Relaxed surfaces of BeCdAg5Al5Te12 (C2)

Miller indices refer to the conventional cell with roughly a = 8.8 Å, b = 12.0 Å, c = 14.0 Å, beta = 108.5°. A slab's termination, or an adsorbate's site, needn't be the most stable one. Unless it was free, the lattice is the bulk crystal's, which may come from another functional.

A (001) slab (5 Ag, 5 Al, 1 Be, 1 Cd and 12 Te atoms), relaxed in r2SCAN with the first 8 atoms held:
24
Lattice="7.5413 0 0 -2.2499 7.1979 0 0 0 25.8818" pbc="T T F"
Ag 2.675 3.679 11.592
Te 5.285 4.583 11.778
Al 0.056 0.011 12.025
Te 2.527 0.89 11.976
Te 1.474 4.53 13.939
Ag -1.112 3.558 14.136
Al 1.448 7.083 14.124
Te 6.292 0.751 14.272
Te 2.575 0.965 6.846
Te 5.235 4.291 7.452
Al 2.983 3.126 8.055
Ag -1.785 6.988 8.115
Ag 3.535 0.422 9.361
Te 1.368 4.655 9.372
Al -1.043 3.622 9.633
Te 6.323 1.001 9.927
Te 2.363 0.812 16.184
Be -2.218 7.195 16.321
Cd 2.529 3.685 16.406
Te 5.215 4.699 16.398
Al -0.71 3.356 17.886
Ag 1.853 6.824 17.931
Te 6.544 0.851 18.355
Te 1.396 4.318 18.924

A (10-1) slab (15 Ag, 15 Al, 3 Be, 3 Cd and 36 Te atoms), relaxed in r2SCAN with the first 24 atoms held:
72
Lattice="12.1522 0 0 0 14.1193 0 0 0 26.7507" pbc="T T F"
Te 7.627 6.624 11.438
Te 4.617 13.438 11.462
Ag 9.079 1.349 11.967
Ag 0.024 8.206 11.962
Al 3.029 1.327 12.075
Al 6.038 8.629 12.061
Te 4.567 3.4 12.644
Te 10.608 3.634 12.572
Te 7.527 10.817 12.604
Te 1.495 10.441 12.68
Ag 3.086 5.649 13.375
Al 9.121 5.649 13.375
Cd 0.056 12.708 13.375
Be 6.011 12.708 13.375
Te 7.527 0.48 14.147
Te 1.495 0.857 14.071
Te 4.567 7.897 14.106
Te 10.608 7.663 14.179
Al 6.038 2.668 14.69
Al 3.029 9.971 14.675
Ag 0.024 3.092 14.789
Ag 9.079 9.948 14.783
Te 7.627 4.673 15.313
Te 4.617 11.979 15.289
Te 10.846 0.689 7.179
Te 1.589 8.204 7.212
Te 4.753 5.362 7.885
Te 7.968 12.133 8.176
Te 1.538 12.466 8.224
Te 11.006 4.797 8.295
Al 9.733 2.529 8.428
Al 0.735 10.102 8.667
Ag 6.152 10.345 8.708
Ag 3.211 3.453 8.81
Al 3.053 6.965 8.937
Be 12.012 13.996 9.093
Ag 9.757 6.744 9.698
Cd 6.695 14.078 9.658
Te 7.571 2.545 9.783
Te 10.655 9.368 9.815
Te 1.432 1.883 10.017
Te 4.382 9.02 10.084
Ag 5.69 4.7 10.391
Ag 2.804 11.389 10.411
Al 9.117 11.418 10.413
Al 0.067 4.164 10.529
Te 1.645 6.165 11.08
Te 10.685 13.404 11.101
Te 10.685 12.012 15.649
Te 1.645 5.132 15.671
Al 0.067 7.134 16.221
Ag 2.804 14.027 16.34
Al 9.117 13.998 16.338
Ag 5.69 6.597 16.36
Te 4.382 2.277 16.666
Te 1.432 9.415 16.733
Te 10.655 1.929 16.936
Te 7.571 8.752 16.967
Ag 9.757 4.553 17.052
Cd 6.695 11.339 17.093
Be 12.012 11.421 17.658
Al 3.053 4.332 17.814
Ag 3.211 7.845 17.94
Ag 6.152 0.952 18.042
Al 0.735 1.195 18.084
Al 9.733 8.768 18.322
Te 11.006 6.5 18.456
Te 1.538 12.95 18.527
Te 7.968 13.284 18.575
Te 4.753 5.936 18.866
Te 1.589 3.093 19.539
Te 10.846 10.608 19.571

A (20-1) slab (15 Ag, 15 Al, 3 Be, 3 Cd and 36 Te atoms), relaxed in r2SCAN with the first 24 atoms held:
72
Lattice="12.1522 0 0 -6.0761 13.3963 0 0 0 25.8879" pbc="T T F"
Te 4.532 4.536 11.729
Al -3.047 11.213 11.72
Te -1.459 13.312 11.667
Te -1.509 9.065 11.836
Ag 3.003 11.225 11.829
Ag 3.003 2.177 11.879
Te -1.509 4.337 11.872
Ag -2.99 6.701 11.854
Al 3.045 6.701 11.854
Te 10.693 0.091 12.041
Al 9.105 2.19 11.988
Te 4.532 8.867 11.979
Te 7.571 2.376 14.03
Al -0.039 4.29 14.044
Ag 6.1 4.723 14.004
Te 1.551 6.389 14
Te -4.625 11.363 13.954
Cd 6.132 0.004 14.087
Be 12.087 0.004 14.087
Al 6.038 9.115 14.131
Te 1.495 11.029 14.145
Te 1.451 2.042 14.221
Te 7.627 7.016 14.174
Ag 0.024 8.682 14.171
Te -1.607 4.519 6.779
Te 4.473 9.099 6.866
Te 4.538 13.332 7.159
Te 4.785 4.37 7.387
Te -1.318 8.747 7.422
Te 4.888 0.152 7.489
Ag 9.46 2.312 7.921
Al 3.451 11.158 7.873
Al -2.454 6.478 8.088
Ag 3.623 6.823 8.08
Ag -2.483 11.204 8.078
Al 3.55 2.229 8.182
Ag -0.38 4.729 9.23
Ag 5.645 8.848 9.362
Cd 0.005 0.024 9.531
Te 1.416 2.467 9.51
Be 6.016 0.028 9.629
Al 6.13 4.403 9.628
Te 7.556 6.621 9.561
Te 1.417 11.333 9.556
Al -0.023 9.063 9.663
Te -4.649 11.011 9.706
Te 7.512 2.095 9.841
Te 1.45 6.875 9.778
Al 3.122 11.254 16.135
Te 4.663 13.388 16.137
Te -1.487 4.529 16.225
Te 4.422 4.477 16.284
Al -3.014 6.683 16.329
Te 4.526 9.014 16.268
Ag 8.987 2.241 16.428
Te -1.691 8.969 16.365
Te -1.659 13.393 16.36
Al 3.006 2.24 16.495
Ag 2.631 6.837 16.576
Ag -3.607 11.16 16.672
Be 6.346 0.076 17.717
Al 6.564 4.11 17.66
Al 0.424 9.02 17.828
Ag 0.685 4.88 17.928
Ag 6.665 8.98 18.021
Cd -5.46 13.219 18.155
Te 1.509 11.413 18.294
Te 7.695 6.308 18.474
Te 7.423 1.939 18.727
Te 1.691 2.38 18.676
Te 1.565 7.192 19.099
Te -4.362 11.041 19.315

A (12-2) slab (25 Ag, 25 Al, 5 Be, 5 Cd and 60 Te atoms), relaxed in r2SCAN with the first 24 atoms held:
120
Lattice="18.6319 0 0 6.4162 17.8238 0 0 0 23.5514" pbc="T T F"
Te 10.182 1.438 11.621
Te 16.288 5.706 11.579
Ag 3.385 1.881 11.698
Al 13.752 5.009 11.717
Te 12.307 7.198 11.735
Al 7.65 0.733 11.762
Te 6.027 2.713 11.776
Ag 18.071 3.555 11.764
Te 2.102 4.386 11.847
Al 9.787 6.404 11.849
Be 5.628 8.038 11.845
Te 8.115 8.573 11.818
Ag 20.192 9.565 11.84
Al 11.937 12.477 11.794
Te 14.494 13.089 11.845
Ag 22.259 15.408 11.807
Te 6.285 16.335 11.788
Cd 18.231 16.921 11.758
Te 4.29 10.123 11.89
Al 16.17 11.054 11.936
Te 18.716 11.96 11.877
Ag 7.987 14.153 11.864
Te 20.861 17.799 11.856
Te 10.672 14.78 11.972
Te 12.45 7.61 6.732
Te 14.078 13.384 6.811
Te 8.094 8.677 7.011
Te 4.166 10.208 7.09
Te 10.108 14.718 7.121
Te 5.993 2.748 7.161
Te 16.522 6.194 7.26
Te 18.589 12.041 7.278
Te 10.198 1.815 7.471
Te 20.961 17.675 7.457
Te 2.325 4.529 7.572
Te 6.011 16.162 7.588
Cd 10.133 6.908 7.848
Ag 13.898 5.676 7.985
Al 5.784 8.486 7.977
Ag 20.216 10.013 7.989
Ag 15.949 11.716 8.002
Al 11.909 12.995 7.982
Ag 18.26 17.485 8.048
Ag 18.258 4.314 8.071
Al 7.824 1.243 8.216
Al 7.807 14.325 8.227
Be 22.266 15.858 8.252
Al 3.732 2.559 8.413
Ag 12.986 8.428 9.271
Ag 14.859 14.214 9.305
Te 2.789 0.401 9.421
Ag 8.743 9.943 9.408
Cd 4.599 11.667 9.449
Al 18.995 13.305 9.432
Te 17.355 2.111 9.501
Ag 6.656 4.217 9.51
Al 16.932 7.325 9.492
Te 21.604 13.989 9.511
Ag 11.008 15.978 9.467
Al 14.816 1.275 9.617
Be 10.713 2.847 9.639
Te 13.181 3.459 9.598
Te 11.403 11.079 9.619
Te 17.441 15.363 9.554
Te 13.622 17.018 9.634
Al 6.589 17.801 9.623
Te 9.356 4.943 9.699
Te 19.522 7.974 9.658
Te 7.321 12.403 9.727
Al 2.512 5.952 9.768
Te 5.14 6.69 9.812
Te 15.589 9.595 9.81
Te 11.318 10.922 13.827
Al 2.635 5.949 13.935
Te 5.158 6.649 13.853
Te 19.448 7.805 13.922
Te 7.285 12.339 13.914
Te 21.659 13.659 13.877
Te 3.046 0.446 14.024
Ag 10.681 2.769 14.039
Te 13.446 3.739 14.007
Al 8.775 10.117 14.037
Be 19.159 13.243 13.964
Te 17.668 15.209 13.963
Te 13.71 16.99 13.956
Al 6.941 17.638 13.989
Te 17.666 2.02 14.067
Cd 6.744 4.213 14.139
Te 9.385 5.21 14.098
Ag 16.725 6.893 14.079
Te 15.598 9.632 14.064
Al 4.823 11.503 14.1
Ag 14.931 1.4 14.207
Ag 12.839 8.522 14.159
Al 11.108 16.182 14.207
Ag 14.897 14.215 14.386
Al 22.34 15.801 15.124
Al 14.391 5.687 15.442
Cd 20.337 9.878 15.448
Be 7.958 0.908 15.523
Al 18.482 3.993 15.473
Ag 8.23 14.376 15.479
Al 18.284 17.147 15.491
Ag 4.085 2.453 15.606
Ag 10.496 7.269 15.625
Ag 6.052 8.576 15.619
Al 16.153 11.637 15.609
Ag 12.172 12.885 15.581
Te 18.684 12.079 16.048
Te 6.094 16.189 16.003
Te 2.273 4.5 16.134
Te 10.253 1.113 16.286
Te 20.729 17.439 16.326
Te 6.642 2.612 16.447
Te 8.602 9.115 16.357
Te 4.216 10.51 16.383
Te 10.666 15.038 16.422
Te 16.761 5.566 16.563
Te 13.033 7.384 16.677
Te 14.597 13.107 16.888
